Relaxed structures from a DFT study of Ta(NMe2)5 adsorbed on bare Ir(111)

They can include metastable forms and reference structures, such as a clean host or a free molecule. Learned potentials proposed many of the starting structures, and made any amorphous part.

A slab (C10H30Ir64N5Ta), relaxed in r2SCAN+rVV10 with the first 32 atoms held:
110
Lattice="10.8437 0 0 -5.4218 9.3909 0 0 0 31" pbc="T T F"
Ir 0 1.565 5
Ir 2.711 1.565 5
Ir 5.422 1.565 5
Ir 8.133 1.565 5
Ir -1.355 3.913 5
Ir 1.355 3.913 5
Ir 4.066 3.913 5
Ir 6.777 3.913 5
Ir -2.711 6.261 5
Ir 0 6.261 5
Ir 2.711 6.261 5
Ir 5.422 6.261 5
Ir -4.066 8.608 5
Ir -1.355 8.608 5
Ir 1.355 8.608 5
Ir 4.066 8.608 5
Ir 1.355 0.783 7.213
Ir 4.066 0.783 7.213
Ir 6.777 0.783 7.213
Ir 9.488 0.783 7.213
Ir 0 3.13 7.213
Ir 2.711 3.13 7.213
Ir 5.422 3.13 7.213
Ir 8.133 3.13 7.213
Ir -1.355 5.478 7.213
Ir 1.355 5.478 7.213
Ir 4.066 5.478 7.213
Ir 6.777 5.478 7.213
Ir -2.711 7.826 7.213
Ir 0 7.826 7.213
Ir 2.711 7.826 7.213
Ir 5.422 7.826 7.213
Ir 2.734 0.003 9.374
Ir -1.354 2.344 9.372
Ir 1.374 2.349 9.375
Ir 4.091 2.329 9.404
Ir 6.762 2.32 9.416
Ir -2.703 4.69 9.378
Ir 0.003 4.727 9.415
Ir 2.709 4.699 9.386
Ir 5.426 4.682 9.375
Ir -4.051 7.037 9.377
Ir 4.059 7.043 9.371
Ir -1.333 7.053 9.408
Ir -5.409 9.389 9.369
Ir 2.7 9.384 9.383
Ir 1.342 7.057 9.456
Ir 0.015 9.38 9.478
Ir 0.006 1.569 11.538
Ir 2.681 1.561 11.535
Ir 8.156 1.585 11.53
Ir -1.35 3.884 11.539
Ir 4.078 3.926 11.546
Ir 6.77 3.916 11.548
Ir -2.741 6.249 11.532
Ir 2.734 6.229 11.546
Ir 5.418 6.249 11.544
Ir -4.054 8.606 11.529
Ir 4.116 8.596 11.51
Ir 1.362 3.895 11.553
Ir -1.375 8.6 11.652
Ir 5.42 1.576 11.791
Ir -0.044 6.227 11.751
Ir 1.437 8.595 11.806
H -3.479 8.225 13.595
H 8.298 1.226 13.731
H -2.516 6.573 13.676
H 2.197 6.566 13.774
H 4.013 9.284 13.779
H 3.057 1.704 13.888
N -0.401 6.301 13.895
N 1.993 8.666 13.87
N 5.196 1.616 13.963
H 3.881 3.277 13.961
H -1.997 4.895 13.98
Ta -0.247 8.736 14.114
C 8.472 0.244 14.184
H 6.039 3.533 14.242
C -1.793 5.947 14.22
C 3.906 2.237 14.325
H 1.396 5.182 14.32
H 3.628 7.392 14.35
H -0.084 4.263 14.354
C 2.537 7.393 14.396
H 1.427 0.271 14.493
H 7.189 2.227 14.467
C 6.163 2.513 14.63
C 0.354 5.237 14.605
C -3.444 8.713 14.575
N -2.083 8.917 15.038
H 8.604 0.357 15.263
H -2.003 6.102 15.286
H -3.999 8.068 15.275
H 3.798 2.256 15.414
H 2.201 7.224 15.422
H 5.957 2.531 15.708
H 0.285 5.379 15.688
N 0.313 8.433 16.094
H 7.028 0.703 16.213
C 3.156 0.063 16.39
H 2.421 0.878 16.368
H -1.06 6.925 16.623
H 4.08 0.444 16.813
C 1.281 9.243 16.8
C -0.225 7.482 17.04
H -2.677 8.688 17.061
H 2.172 8.675 17.119
H 0.547 6.761 17.353
H 6.25 0.255 17.721
H -0.574 7.977 17.959

A slab (C10H30Ir64N5Ta), relaxed in r2SCAN+rVV10 with the first 32 atoms held:
110
Lattice="10.8437 0 0 -5.4218 9.3909 0 0 0 31" pbc="T T F"
Ir 0 1.565 5
Ir 2.711 1.565 5
Ir 5.422 1.565 5
Ir 8.133 1.565 5
Ir -1.355 3.913 5
Ir 1.355 3.913 5
Ir 4.066 3.913 5
Ir 6.777 3.913 5
Ir -2.711 6.261 5
Ir 0 6.261 5
Ir 2.711 6.261 5
Ir 5.422 6.261 5
Ir -4.066 8.608 5
Ir -1.355 8.608 5
Ir 1.355 8.608 5
Ir 4.066 8.608 5
Ir 1.355 0.783 7.213
Ir 4.066 0.783 7.213
Ir 6.777 0.783 7.213
Ir 9.488 0.783 7.213
Ir 0 3.13 7.213
Ir 2.711 3.13 7.213
Ir 5.422 3.13 7.213
Ir 8.133 3.13 7.213
Ir -1.355 5.478 7.213
Ir 1.355 5.478 7.213
Ir 4.066 5.478 7.213
Ir 6.777 5.478 7.213
Ir -2.711 7.826 7.213
Ir 0 7.826 7.213
Ir 2.711 7.826 7.213
Ir 5.422 7.826 7.213
Ir -1.35 2.345 9.389
Ir 1.363 2.344 9.392
Ir 4.073 2.348 9.4
Ir 6.782 2.345 9.391
Ir -2.704 4.692 9.387
Ir 0.008 4.689 9.386
Ir 2.72 4.69 9.4
Ir 5.425 4.693 9.399
Ir -4.059 7.04 9.388
Ir -1.347 7.039 9.39
Ir 1.361 7.043 9.4
Ir 4.07 7.04 9.394
Ir -5.417 9.388 9.392
Ir -2.706 9.386 9.386
Ir 0.009 9.386 9.398
Ir 2.714 9.386 9.402
Ir 0.005 1.562 11.569
Ir 2.71 1.557 11.561
Ir 5.427 1.563 11.564
Ir 8.14 1.569 11.561
Ir -1.348 3.913 11.56
Ir 1.348 3.908 11.568
Ir 4.07 3.906 11.596
Ir 6.794 3.91 11.556
Ir -0.002 6.249 11.562
Ir -2.707 6.258 11.566
Ir 2.719 6.257 11.564
Ir 5.43 6.266 11.564
Ir -4.065 8.603 11.561
Ir -1.361 8.6 11.557
Ir 1.362 8.605 11.597
Ir 4.084 8.604 11.568
H 1.422 8.68 13.518
H 4.053 3.824 13.557
H 2.875 1.121 14.336
H 8.07 1.959 14.306
H 8.025 3.72 14.307
H 5.643 4.056 14.346
H -2.479 8.751 14.318
H -0.146 8.422 14.35
C 4.582 4.031 14.576
C 0.92 8.45 14.555
H 4.208 5.034 14.828
H 1.314 7.448 14.773
C 2.85 0.239 14.978
C 8.108 2.834 14.957
H 2.168 3.151 15.048
H 3.349 9.314 14.992
H 9.102 2.879 15.428
N 6.714 0.041 15.492
H 1.859 0.175 15.452
N 4.233 3.038 15.515
N 7.047 2.803 15.939
C 2.84 3.191 15.917
C 2.69 9.271 15.872
N 3.913 0.272 15.96
H 6.916 4.92 16.01
H -1.368 7.547 16.022
Ta 5.478 1.543 16.202
H 2.839 8.291 16.344
H 2.693 4.166 16.399
H 8.419 0.657 16.568
H 2.546 2.407 16.613
C 7.042 4.059 16.681
C -1.495 8.405 16.697
H 7.997 4.196 17.208
H -2.448 8.261 17.225
H 6.236 4.081 17.417
H -0.687 8.385 17.429
N 5.495 1.533 18.181
H 3.43 1.211 18.41
H 7.564 1.854 18.367
C 4.319 1.367 19.018
C 6.691 1.683 18.994
H 6.866 0.783 19.598
H 4.161 2.254 19.647
H 4.435 0.504 19.688
H 6.59 2.531 19.686

A slab (C10H30Ir64N5Ta), relaxed in rev-vdW-DF2 with the first 32 atoms held:
110
Lattice="10.9141 0 0 -5.4571 9.4519 0 0 0 31.2015" pbc="T T F"
Ir 0 1.575 5.032
Ir 2.729 1.575 5.032
Ir 5.457 1.575 5.032
Ir 8.186 1.575 5.032
Ir -1.364 3.938 5.032
Ir 1.364 3.938 5.032
Ir 4.092 3.938 5.032
Ir 6.821 3.938 5.032
Ir -2.729 6.302 5.032
Ir 0 6.302 5.032
Ir 2.729 6.302 5.032
Ir 5.457 6.302 5.032
Ir -4.092 8.664 5.032
Ir -1.364 8.664 5.032
Ir 1.364 8.664 5.032
Ir 4.092 8.664 5.032
Ir 1.364 0.788 7.26
Ir 4.092 0.788 7.26
Ir 6.821 0.788 7.26
Ir 9.55 0.788 7.26
Ir 0 3.15 7.26
Ir 2.729 3.15 7.26
Ir 5.457 3.15 7.26
Ir 8.186 3.15 7.26
Ir -1.364 5.514 7.26
Ir 1.364 5.514 7.26
Ir 4.092 5.514 7.26
Ir 6.821 5.514 7.26
Ir -2.729 7.877 7.26
Ir 0 7.877 7.26
Ir 2.729 7.877 7.26
Ir 5.457 7.877 7.26
Ir 0.01 -0.001 9.428
Ir 2.751 0.002 9.435
Ir -1.363 2.36 9.433
Ir 1.381 2.365 9.435
Ir -2.722 4.721 9.439
Ir 2.726 4.729 9.446
Ir 5.46 4.713 9.436
Ir -4.08 7.084 9.435
Ir 4.084 7.089 9.431
Ir 2.717 9.445 9.446
Ir 4.117 2.344 9.468
Ir 6.804 2.337 9.476
Ir 0.002 4.759 9.478
Ir -1.343 7.099 9.471
Ir 1.348 7.105 9.521
Ir 0.015 9.442 9.544
Ir 0.006 1.58 11.613
Ir 2.698 1.571 11.61
Ir 8.208 1.597 11.603
Ir -1.361 3.91 11.616
Ir 1.37 3.921 11.629
Ir 6.814 3.943 11.621
Ir 4.103 3.951 11.621
Ir -2.762 6.293 11.603
Ir 2.751 6.269 11.62
Ir 5.453 6.292 11.62
Ir -4.083 8.662 11.6
Ir 4.143 8.652 11.584
Ir -1.384 8.657 11.731
Ir -0.049 6.269 11.829
Ir 5.457 1.586 11.866
Ir 1.445 8.65 11.89
H -3.472 8.322 13.695
H 8.38 1.207 13.829
H -2.527 6.645 13.774
H 2.213 6.597 13.852
H 4.053 9.305 13.862
H 3.105 1.746 13.993
H 3.949 3.322 14.045
N -0.406 6.347 13.987
N 2.016 8.708 13.968
N 5.252 1.64 14.054
H -2.023 4.95 14.081
Ta -0.234 8.81 14.214
C 8.547 0.216 14.281
H 6.119 3.558 14.331
C -1.805 6.007 14.321
C 3.968 2.278 14.424
H 1.394 5.205 14.394
H 7.269 2.232 14.522
H -0.108 4.297 14.454
C 2.547 7.424 14.494
H 3.647 7.416 14.471
H 1.454 0.295 14.624
C 6.242 2.527 14.711
C 0.349 5.274 14.695
C -3.438 8.796 14.69
N -2.073 9.01 15.15
H 8.689 0.321 15.369
H -2.006 6.162 15.397
H -3.986 8.132 15.392
H 3.87 2.313 15.522
H 2.188 7.247 15.519
H 6.056 2.538 15.801
H 0.295 5.422 15.787
N 0.327 8.502 16.205
H 7.115 0.695 16.33
C 3.208 0.107 16.503
H 2.477 0.936 16.478
H -1.083 7.01 16.731
H 4.143 0.483 16.926
C 1.314 9.293 16.916
C -0.227 7.55 17.149
H 2.199 8.702 17.238
H -2.672 8.796 17.183
H 0.538 6.805 17.453
H 6.322 0.252 17.845
H -0.559 8.046 18.083

A slab (C10H30Ir64N5Ta), relaxed in vdW-DF2 with the first 32 atoms held:
110
Lattice="11.2731 0 0 -5.6365 9.7628 0 0 0 32.2276" pbc="T T F"
Ir 0 1.627 5.198
Ir 2.818 1.627 5.198
Ir 5.637 1.627 5.198
Ir 8.455 1.627 5.198
Ir -1.409 4.068 5.198
Ir 1.409 4.068 5.198
Ir 4.227 4.068 5.198
Ir 7.045 4.068 5.198
Ir -2.818 6.509 5.198
Ir 0 6.509 5.198
Ir 2.818 6.509 5.198
Ir 5.637 6.509 5.198
Ir -4.227 8.949 5.198
Ir -1.409 8.949 5.198
Ir 1.409 8.949 5.198
Ir 4.227 8.949 5.198
Ir 1.409 0.814 7.499
Ir 4.227 0.814 7.499
Ir 7.045 0.814 7.499
Ir 9.864 0.814 7.499
Ir 0 3.254 7.499
Ir 2.818 3.254 7.499
Ir 5.637 3.254 7.499
Ir 8.455 3.254 7.499
Ir -1.409 5.695 7.499
Ir 1.409 5.695 7.499
Ir 4.227 5.695 7.499
Ir 7.045 5.695 7.499
Ir -2.818 8.136 7.499
Ir 0 8.136 7.499
Ir 2.818 8.136 7.499
Ir 5.637 8.136 7.499
Ir 0.005 0 9.73
Ir 2.85 0.001 9.742
Ir 1.426 2.445 9.737
Ir 9.86 2.439 9.736
Ir -2.81 4.879 9.739
Ir 5.636 4.867 9.736
Ir -4.214 7.32 9.733
Ir 4.208 7.324 9.732
Ir 4.25 2.418 9.776
Ir 7.018 2.406 9.787
Ir 0.002 4.927 9.789
Ir 2.808 4.893 9.753
Ir -1.381 7.341 9.784
Ir 2.8 9.755 9.751
Ir 1.383 7.352 9.855
Ir 0.015 9.748 9.88
Ir 0.003 1.629 11.987
Ir 2.78 1.613 11.981
Ir 8.467 1.65 11.965
Ir -1.41 4.034 11.988
Ir 1.416 4.043 11.998
Ir 4.237 4.091 11.995
Ir 7.036 4.081 11.996
Ir -2.863 6.505 11.968
Ir 2.843 6.484 12.007
Ir 5.632 6.5 11.997
Ir -4.219 8.946 11.966
Ir 4.281 8.93 11.955
Ir -1.403 8.94 12.172
Ir 5.615 1.649 12.315
Ir -0.058 6.465 12.259
Ir 1.498 8.933 12.444
H -3.426 8.464 14.237
H 8.604 1.36 14.262
H -2.491 6.677 14.432
H 9.775 0.076 14.501
H 3.209 1.714 14.549
N -0.348 6.511 14.487
N 5.365 1.656 14.603
H 3.997 3.299 14.621
H -1.896 5.028 14.637
H 3.64 7.653 14.622
N 2.116 9.157 14.561
H 1.547 5.495 14.717
C 8.793 0.442 14.815
Ta -0.2 9.11 14.796
H 0.144 4.479 14.948
C -1.719 6.077 14.905
C 4.041 2.265 14.98
H 7.368 2.326 15.047
H 6.168 3.6 14.971
C 0.546 5.481 15.131
H 1.579 0.06 15.17
H 2.056 7.113 15.18
C 2.741 7.935 15.176
C -3.444 8.912 15.223
C 6.348 2.567 15.285
N -2.085 9.211 15.716
H 8.852 0.676 15.881
H -3.951 8.213 15.907
H -1.834 6.168 15.992
H 3.944 2.28 16.07
H 0.593 5.638 16.215
H 3.028 8.153 16.208
H 6.204 2.509 16.371
N 0.381 8.777 16.807
H 7.349 0.665 16.996
H 2.567 0.78 17.051
C -2.307 9.755 17.086
H -0.987 7.219 17.284
H 4.232 0.411 17.516
C 1.323 9.601 17.578
C -0.157 7.76 17.725
H -2.692 8.973 17.752
H 0.627 7.036 17.994
H 2.169 9.019 17.976
H 6.443 0.273 18.449
H -0.504 8.212 18.666
